Relaxed point defects in Fe3Ga2 (R-3m)

Each is one defect in a periodic cell, named by the atoms that it adds and removes. Nearby atoms may have rearranged, and its site needn't be the most stable one. Unless it was free, the lattice is the bulk crystal's, which may come from another functional.

One Fe vacancy (Fe35Ga24, net moment 77.5 μB), relaxed in r2SCAN:
59
Lattice="-2.5012 -7.2204 6.323 -7.5037 1.4441 6.323 -7.5037 -1.4441 -6.323" pbc="T T T"
Ga -7.501 -1.449 -4.35
Fe -10.006 -4.319 -2.081
Fe -11.244 -2.176 -2.098
Fe -8.768 -2.172 -2.097
Fe -6.243 -2.168 -2.088
Ga -7.499 -4.334 -1.976
Ga -10.006 -5.776 -0.028
Ga -10.015 -2.891 0.033
Ga -4.982 -2.893 0.025
Ga -12.502 -1.454 -0.036
Ga -7.524 -1.439 -0.032
Ga -2.497 -1.445 -0.038
Ga -12.496 -4.334 1.99
Ga -7.51 -4.34 1.983
Ga -9.983 0.019 1.993
Ga -4.993 -0.006 1.963
Fe -11.242 -6.499 2.096
Fe -8.76 -6.504 2.087
Fe -6.237 -6.491 2.124
Fe -9.999 -4.351 2.117
Fe -5.008 -4.365 2.125
Fe -13.741 -2.159 2.079
Fe -11.265 -2.167 2.093
Fe -8.744 -2.153 2.079
Fe -6.262 -2.174 2.069
Fe -3.738 -2.172 2.081
Fe -1.259 -2.153 2.096
Fe -12.493 -0.018 2.077
Fe -7.483 -0.014 2.146
Fe -2.505 -0.017 2.07
Fe -15.035 -7.208 4.218
Fe -10.02 -7.195 4.228
Fe -5.017 -7.204 4.169
Fe -16.251 -5.057 4.245
Fe -13.772 -5.073 4.214
Fe -8.779 -5.053 4.242
Fe -3.766 -5.046 4.17
Fe -12.503 -2.872 4.226
Fe -7.506 -2.869 4.217
Fe -11.27 -0.719 4.23
Fe -8.753 -0.723 4.232
Fe -6.283 -0.711 4.215
Ga -12.519 -7.226 4.344
Fe -11.25 -5.058 4.319
Fe -6.243 -5.057 4.252
Ga -7.517 -7.213 4.365
Ga -10.006 -2.88 4.358
Ga -5.012 -2.875 4.356
Ga -14.999 -5.791 6.349
Ga -4.992 -5.778 6.333
Ga -12.566 -4.311 6.32
Ga -7.523 -4.312 6.297
Ga -7.511 -1.427 6.346
Ga -10.006 -5.774 6.416
Ga -10.01 -2.913 8.325
Fe -6.259 -5.039 8.396
Fe -7.509 -2.894 8.395
Fe -8.728 -5.059 8.473
Ga -10.036 -5.758 10.693

One Ga vacancy (Fe36Ga23, net moment 80.8 μB), relaxed in r2SCAN:
59
Lattice="-2.5012 -7.2204 6.323 -7.5037 1.4441 6.323 -7.5037 -1.4441 -6.323" pbc="T T T"
Fe -9.999 -4.313 -2.093
Fe -11.239 -2.165 -2.091
Fe -8.743 -2.157 -2.119
Fe -6.257 -2.154 -2.122
Ga -7.5 -4.324 -1.952
Ga -10.008 -5.819 -0.029
Ga -10.007 -2.89 0.022
Ga -4.999 -2.882 0.022
Ga -12.542 -1.427 -0.028
Ga -7.503 -1.447 -0.041
Ga -2.467 -1.427 -0.025
Ga -12.507 -4.335 1.964
Ga -7.503 -4.333 1.973
Ga -10 -0.004 1.967
Ga -5.012 -0.008 1.966
Fe -11.241 -6.494 2.118
Fe -8.775 -6.497 2.118
Fe -6.253 -6.504 2.096
Fe -10.003 -4.353 2.087
Fe -5.009 -4.356 2.085
Fe -13.743 -2.161 2.119
Fe -11.269 -2.16 2.089
Fe -8.74 -2.161 2.082
Fe -6.272 -2.166 2.084
Fe -3.745 -2.167 2.09
Fe -1.274 -2.166 2.129
Fe -12.509 -0.026 2.122
Fe -7.505 -0.017 2.075
Fe -2.508 -0.026 2.126
Fe -15.001 -7.2 4.226
Fe -10.002 -7.225 4.198
Fe -5.002 -7.202 4.228
Fe -16.241 -5.052 4.226
Fe -13.765 -5.054 4.243
Fe -11.241 -5.059 4.221
Fe -8.764 -5.057 4.226
Fe -6.239 -5.054 4.244
Fe -3.764 -5.055 4.225
Fe -12.505 -2.865 4.224
Fe -7.501 -2.869 4.242
Fe -11.265 -0.721 4.233
Fe -8.741 -0.726 4.229
Fe -6.262 -0.724 4.228
Ga -12.501 -7.216 4.368
Ga -7.502 -7.215 4.367
Ga -10.003 -2.884 4.354
Ga -4.999 -2.882 4.354
Ga -10.006 -5.779 6.335
Ga -12.512 -4.335 6.292
Ga -7.494 -4.327 6.296
Ga -15.038 -5.792 6.354
Ga -4.969 -5.796 6.355
Ga -7.505 -1.403 6.356
Ga -10.014 -2.898 8.285
Fe -11.27 -5.053 8.396
Fe -8.744 -5.052 8.395
Fe -6.259 -5.06 8.423
Fe -7.509 -2.898 8.425
Ga -10.002 -5.771 10.647
